Relaxed point defects in ZnS (R3m)

Each is one defect in a periodic cell, named by the atoms that it adds and removes. Nearby atoms may have rearranged, and its site needn't be the most stable one. Unless it was free, the lattice is the bulk crystal's, which may come from another functional.

Li in place of one Zn atom (LiS80Zn79, charge -1), relaxed in r2SCAN:
160
Lattice="-15.2276 0 0 -7.6138 -13.1875 0 -7.6138 4.3958 15.6023" pbc="T T T"
S -20.947 -9.895 2.322
S -17.137 -9.892 2.333
S -13.32 -9.893 2.334
S -9.506 -9.895 2.323
S -19.04 -6.592 2.331
S -15.23 -6.588 2.333
S -11.417 -6.592 2.331
S -7.615 -6.595 2.325
S -17.135 -3.288 2.323
S -13.323 -3.287 2.323
S -9.519 -3.296 2.327
S -5.712 -3.295 2.325
S -11.429 -0.007 2.323
S -7.614 -0.004 2.331
S -3.799 -0.006 2.323
S -15.23 -0.001 2.365
Zn -22.84 -11.029 3.116
Zn -19.049 -11 3.103
Zn -15.23 -10.992 3.111
Zn -11.406 -10.998 3.103
Zn -20.941 -7.707 3.108
Zn -17.135 -7.692 3.115
Zn -13.324 -7.69 3.111
Zn -9.518 -7.708 3.111
Zn -19.028 -4.389 3.108
Zn -15.229 -4.38 3.103
Zn -11.434 -4.39 3.109
Zn -7.614 -4.397 3.112
Zn -17.1 -1.082 3.116
Zn -13.359 -1.08 3.113
Zn -9.53 -1.093 3.109
Zn -5.699 -1.092 3.11
S -19.032 -10.99 5.45
S -15.226 -4.394 5.449
S -22.838 -10.986 5.465
S -15.226 -10.988 5.453
S -11.418 -10.988 5.45
S -20.935 -7.693 5.453
S -17.129 -7.692 5.455
S -13.323 -7.691 5.453
S -9.516 -7.692 5.455
S -19.032 -4.395 5.453
S -11.42 -4.395 5.454
S -7.613 -4.395 5.456
S -17.132 -1.101 5.465
S -13.318 -1.101 5.464
S -9.516 -1.098 5.454
S -5.708 -1.097 5.455
Zn -24.74 -9.892 6.241
Zn -20.936 -9.892 6.244
Zn -17.132 -9.892 6.247
Zn -13.319 -9.89 6.246
Zn -22.838 -6.594 6.241
Zn -19.033 -6.592 6.244
Zn -15.225 -6.588 6.248
Zn -11.418 -6.591 6.244
Zn -20.934 -3.295 6.24
Zn -17.128 -3.293 6.244
Zn -13.323 -3.293 6.241
Zn -9.517 -3.295 6.242
Zn -19.029 0.001 6.242
Zn -15.224 0 6.233
Zn -11.421 0 6.242
Zn -7.613 0 6.244
S -24.743 -9.887 8.58
S -20.94 -9.887 8.581
S -17.132 -9.892 8.584
S -13.322 -9.892 8.583
S -22.841 -6.594 8.58
S -19.035 -6.594 8.582
S -15.227 -6.593 8.585
S -11.421 -6.594 8.581
S -20.938 -3.296 8.579
S -17.135 -3.297 8.581
S -13.321 -3.297 8.579
S -9.517 -3.297 8.58
S -19.038 -0.003 8.58
S -15.228 0 8.578
S -11.42 -0.003 8.58
S -7.615 0.001 8.581
Zn -24.747 -7.692 9.373
Zn -20.937 -7.693 9.374
Zn -17.131 -7.694 9.381
Zn -13.326 -7.695 9.383
Zn -22.841 -4.397 9.369
Zn -19.036 -4.397 9.374
Zn -15.228 -4.392 9.367
Zn -11.423 -4.397 9.372
Zn -20.941 -1.098 9.373
Zn -17.131 -1.097 9.365
Zn -13.328 -1.099 9.366
Zn -9.518 -1.098 9.373
Zn -19.03 2.195 9.368
Zn -15.229 2.195 9.365
Zn -11.425 2.195 9.368
Zn -7.614 2.2 9.383
S -24.744 -7.693 11.707
S -20.931 -7.692 11.707
S -17.121 -7.695 11.707
S -13.328 -7.696 11.707
S -22.84 -4.393 11.705
S -19.029 -4.396 11.707
S -15.226 -4.39 11.692
S -11.422 -4.397 11.706
S -20.935 -1.093 11.707
S -17.128 -1.097 11.698
S -13.323 -1.098 11.699
S -9.516 -1.093 11.706
S -19.026 2.197 11.693
S -15.224 2.198 11.698
S -11.423 2.197 11.693
S -7.611 2.208 11.708
Zn -26.657 -6.599 12.492
Zn -22.836 -6.595 12.485
Zn -19.019 -6.598 12.493
Zn -15.224 -6.582 12.52
Zn -24.747 -3.292 12.483
Zn -20.932 -3.293 12.484
Zn -17.122 -3.293 12.484
Zn -13.329 -3.295 12.484
Zn -22.839 0.016 12.492
Zn -19.027 0.008 12.487
Zn -15.225 0.001 12.479
Zn -11.423 0.008 12.485
Zn -20.923 3.293 12.522
Zn -17.129 3.292 12.484
Zn -13.319 3.294 12.485
Zn -9.523 3.294 12.52
S -26.653 -6.597 14.817
S -22.839 -6.59 14.814
S -19.025 -6.594 14.818
S -15.225 -6.569 14.803
S -24.743 -3.296 14.813
S -20.94 -3.296 14.814
S -17.134 -3.288 14.81
S -13.321 -3.29 14.81
S -22.843 0.01 14.817
S -19.031 -0.004 14.812
S -15.228 0.001 14.809
S -11.426 -0.005 14.811
S -20.915 3.287 14.805
S -17.123 3.296 14.81
S -13.33 3.3 14.81
S -9.54 3.285 14.803
Li -15.23 -8.791 15.599
Zn -24.754 -5.499 15.592
Zn -20.924 -5.498 15.594
Zn -17.092 -5.501 15.575
Zn -13.357 -5.504 15.574
Zn -22.842 -2.182 15.593
Zn -19.031 -2.194 15.592
Zn -15.227 -2.199 15.586
Zn -11.424 -2.195 15.592
Zn -20.93 1.136 15.575
Zn -17.133 1.102 15.589
Zn -13.323 1.104 15.585
Zn -9.529 1.136 15.575
Zn -19.057 4.372 15.574
Zn -15.227 4.394 15.592
Zn -11.393 4.375 15.575
